Relaxed crystal structures

La3Zn22 (I41/amd), relaxed in r2SCAN+rVV10:
{"group": "I4_1/amd", "origin": 2, "cell": {"a": 8.825, "c": 21.101}, "sites": [["La", "4a", 0, 0.75, 0.125], ["La", "8e", 0, 0.25, 0.2532], ["Zn", "8c", 0, 0, 0], ["Zn", "16h", 0, 0.0221, 0.3772], ["Zn", "16h", 0, 0.1007, 0.7355], ["Zn", "16h", 0, 0.1038, 0.1154], ["Zn", "32i", 0.2334, 0.0059, 0.1886]]}

BaLaZn3 (Cmcm), relaxed in r2SCAN+rVV10:
{"group": "Cmcm", "cell": {"a": 3.912, "b": 30.871, "c": 4.562}, "sites": [["Ba", "4c", 0, 0.6959, 0.25], ["La", "4c", 0, 0.438, 0.25], ["Zn", "4c", 0, 0.0213, 0.25], ["Zn", "4c", 0, 0.1049, 0.25], ["Zn", "4c", 0, 0.8545, 0.25]]}

Ba2La2Zn13 (I4/mmm), relaxed in r2SCAN+rVV10:
{"group": "I4/mmm", "cell": {"a": 4.338, "c": 39.097}, "sites": [["Ba", "4e", 0, 0, 0.0487], ["La", "4e", 0, 0, 0.3136], ["Zn", "2b", 0, 0, 0.5], ["Zn", "4e", 0, 0, 0.4124], ["Zn", "8g", 0, 0.5, 0.1206], ["Zn", "4e", 0, 0, 0.1537], ["Zn", "4e", 0, 0, 0.2166], ["Zn", "4d", 0, 0.5, 0.25]]}

Ba2La2Zn13 (R-3m), relaxed in r2SCAN+rVV10:
{"group": "R-3m", "cell": {"a": 5.34, "c": 42.353}, "sites": [["Ba", "6c", 0, 0, 0.1503], ["La", "6c", 0, 0, 0.0509], ["Zn", "9e", 0.5, 0, 0], ["Zn", "6c", 0, 0, 0.3831], ["Zn", "6c", 0, 0, 0.284], ["Zn", "18h", 0.5008, 0.4992, 0.1013]]}

K2La2Zn13 (R-3m), relaxed in r2SCAN+rVV10:
{"group": "R-3m", "cell": {"a": 5.289, "c": 42.975}, "sites": [["K", "6c", 0, 0, 0.1526], ["La", "6c", 0, 0, 0.0519], ["Zn", "9e", 0.5, 0, 0], ["Zn", "6c", 0, 0, 0.3827], ["Zn", "6c", 0, 0, 0.2842], ["Zn", "18h", 0.5003, 0.4997, 0.1009]]}

NaBa2La2Zn12 (I4/mmm), relaxed in r2SCAN+rVV10:
{"group": "I4/mmm", "cell": {"a": 4.341, "c": 42.404}, "sites": [["Ba", "4e", 0, 0, 0.0645], ["La", "4e", 0, 0, 0.3094], ["Na", "2b", 0, 0, 0.5], ["Zn", "4e", 0, 0, 0.4008], ["Zn", "8g", 0, 0.5, 0.13], ["Zn", "4e", 0, 0, 0.1609], ["Zn", "4e", 0, 0, 0.219], ["Zn", "4d", 0, 0.5, 0.25]]}

NaBa2La2Zn12 (I4/mmm), relaxed in r2SCAN:
{"group": "I4/mmm", "cell": {"a": 4.364, "c": 42.788}, "sites": [["Ba", "4e", 0, 0, 0.0654], ["La", "4e", 0, 0, 0.3091], ["Na", "2b", 0, 0, 0.5], ["Zn", "4e", 0, 0, 0.3999], ["Zn", "8g", 0, 0.5, 0.1306], ["Zn", "4e", 0, 0, 0.1613], ["Zn", "4e", 0, 0, 0.2192], ["Zn", "4d", 0, 0.5, 0.25]]}

NaBa2La4Zn14Al6 (I4/mmm), relaxed in r2SCAN+rVV10:
{"group": "I4/mmm", "cell": {"a": 4.269, "c": 65.42}, "sites": [["Na", "2b", 0, 0, 0.5], ["Ba", "4e", 0, 0, 0.0428], ["La", "4e", 0, 0, 0.3741], ["La", "4e", 0, 0, 0.2085], ["Zn", "4e", 0, 0, 0.4343], ["Zn", "8g", 0, 0.5, 0.086], ["Zn", "4e", 0, 0, 0.1064], ["Zn", "4e", 0, 0, 0.1443], ["Zn", "4e", 0, 0, 0.3105], ["Zn", "4e", 0, 0, 0.2728], ["Al", "8g", 0, 0.5, 0.167], ["Al", "4d", 0, 0.5, 0.25]]}

NaBa2La4Ni2Zn16Si2 (I4/mmm), relaxed in r2SCAN+rVV10:
{"group": "I4/mmm", "cell": {"a": 4.257, "c": 63.135}, "sites": [["Na", "2b", 0, 0, 0.5], ["Ba", "4e", 0, 0, 0.0445], ["La", "4e", 0, 0, 0.3688], ["La", "4e", 0, 0, 0.2136], ["Zn", "4e", 0, 0, 0.4317], ["Zn", "8g", 0, 0.5, 0.0897], ["Zn", "4e", 0, 0, 0.1111], ["Zn", "4e", 0, 0, 0.1506], ["Zn", "8g", 0, 0.5, 0.1721], ["Zn", "4e", 0, 0, 0.306], ["Si", "4e", 0, 0, 0.2666], ["Ni", "4d", 0, 0.5, 0.25]]}

NaBa2La5Zn16Al8 (P4/mmm), relaxed in r2SCAN+rVV10:
{"group": "P4/mmm", "cell": {"a": 4.26, "c": 38.226}, "sites": [["Na", "1c", 0.5, 0.5, 0], ["Ba", "2g", 0, 0, 0.0733], ["La", "2h", 0.5, 0.5, 0.2158], ["La", "2g", 0, 0, 0.3577], ["La", "1d", 0.5, 0.5, 0.5], ["Zn", "2h", 0.5, 0.5, 0.1124], ["Zn", "4i", 0, 0.5, 0.1474], ["Zn", "2g", 0, 0, 0.1825], ["Zn", "2g", 0, 0, 0.2474], ["Zn", "2h", 0.5, 0.5, 0.3251], ["Zn", "2h", 0.5, 0.5, 0.3897], ["Zn", "2g", 0, 0, 0.4677], ["Al", "4i", 0, 0.5, 0.2864], ["Al", "4i", 0, 0.5, 0.4287]]}

NaBa2La5Zn18Si6 (P4/mmm), relaxed in r2SCAN+rVV10:
{"group": "P4/mmm", "cell": {"a": 4.275, "c": 36.788}, "sites": [["Na", "1c", 0.5, 0.5, 0], ["Ba", "2g", 0, 0, 0.0759], ["La", "2h", 0.5, 0.5, 0.2224], ["La", "2g", 0, 0, 0.362], ["La", "1d", 0.5, 0.5, 0.5], ["Zn", "2h", 0.5, 0.5, 0.1163], ["Zn", "4i", 0, 0.5, 0.1523], ["Zn", "2g", 0, 0, 0.1886], ["Zn", "2g", 0, 0, 0.2558], ["Si", "2h", 0.5, 0.5, 0.3304], ["Si", "2h", 0.5, 0.5, 0.395], ["Si", "2g", 0, 0, 0.4677], ["Zn", "4i", 0, 0.5, 0.2926], ["Zn", "4i", 0, 0.5, 0.4313]]}

NaBa2La5Zn16Al8 (Pmmm), relaxed in r2SCAN+rVV10:
{"group": "Pmmm", "cell": {"a": 4.257, "b": 4.274, "c": 37.924}, "sites": [["Na", "1a", 0, 0, 0], ["Ba", "2s", 0.5, 0, 0.105], ["La", "2t", 0.5, 0.5, 0.2168], ["La", "2q", 0, 0, 0.3577], ["La", "1h", 0.5, 0.5, 0.5], ["Zn", "2t", 0.5, 0.5, 0.0325], ["Zn", "2r", 0, 0.5, 0.0671], ["Zn", "2r", 0, 0.5, 0.1464], ["Zn", "2q", 0, 0, 0.1796], ["Zn", "2q", 0, 0, 0.2461], ["Zn", "2t", 0.5, 0.5, 0.3244], ["Zn", "2t", 0.5, 0.5, 0.3896], ["Zn", "2q", 0, 0, 0.4674], ["Al", "2r", 0, 0.5, 0.2858], ["Al", "2s", 0.5, 0, 0.2859], ["Al", "2r", 0, 0.5, 0.4286], ["Al", "2s", 0.5, 0, 0.4285]]}

NaSr2La5Zn16Al8 (P4/mmm), relaxed in r2SCAN+rVV10:
{"group": "P4/mmm", "cell": {"a": 4.256, "c": 37.178}, "sites": [["Na", "1c", 0.5, 0.5, 0], ["Sr", "2g", 0, 0, 0.0671], ["La", "2h", 0.5, 0.5, 0.2125], ["La", "2g", 0, 0, 0.3593], ["La", "1d", 0.5, 0.5, 0.5], ["Zn", "2h", 0.5, 0.5, 0.0989], ["Al", "4i", 0, 0.5, 0.1404], ["Zn", "2g", 0, 0, 0.1804], ["Zn", "2g", 0, 0, 0.2468], ["Zn", "2h", 0.5, 0.5, 0.3267], ["Zn", "2h", 0.5, 0.5, 0.3934], ["Zn", "2g", 0, 0, 0.4664], ["Al", "4i", 0, 0.5, 0.2865], ["Zn", "4i", 0, 0.5, 0.4298]]}
